Relaxed point defects in ErPt4In (F-43m)

Each is one defect in a periodic cell, named by the atoms that it adds and removes. Nearby atoms may have rearranged, and its site needn't be the most stable one. Unless it was free, the lattice is the bulk crystal's, which may come from another functional.

One interstitial B atom (BEr4In4Pt16), relaxed in r2SCAN with the lattice free:
25
Lattice="-7.4735 -0.0734 -0.0783 7.3953 0.0231 -7.6532 7.3995 -7.543 0.0277" pbc="T T T"
Er 11.226 -3.956 -7.575
Pt 2.686 -1.232 -7.005
Pt 6.386 -4.919 -6.76
Pt 8.625 -3.426 -6.622
Pt 11.819 -6.632 -6.372
In 5.252 -1.886 -5.887
In 9.283 -5.892 -5.699
Pt 0.346 -1.308 -5.501
Pt 6.419 -6.622 -4.672
Pt 4.664 -4.486 -4.738
Pt 2.731 -2.47 -4.477
Er 7.432 -3.77 -3.941
B 1.377 -0.966 -3.789
Er 3.848 -7.558 -3.663
Pt 8.688 -6.552 -3.083
Pt -0.535 -1.082 -2.809
Pt 2.923 -4.589 -2.695
Pt 4.81 -2.653 -2.683
In 5.624 -5.592 -2.097
In 1.845 -2.199 -1.645
Pt 0.59 -4.807 -1.261
Pt -2.62 -0.586 -1.034
Pt 2.658 -6.53 -0.838
Pt -0.972 -2.708 -0.639
Er 7.386 -7.401 -0.137
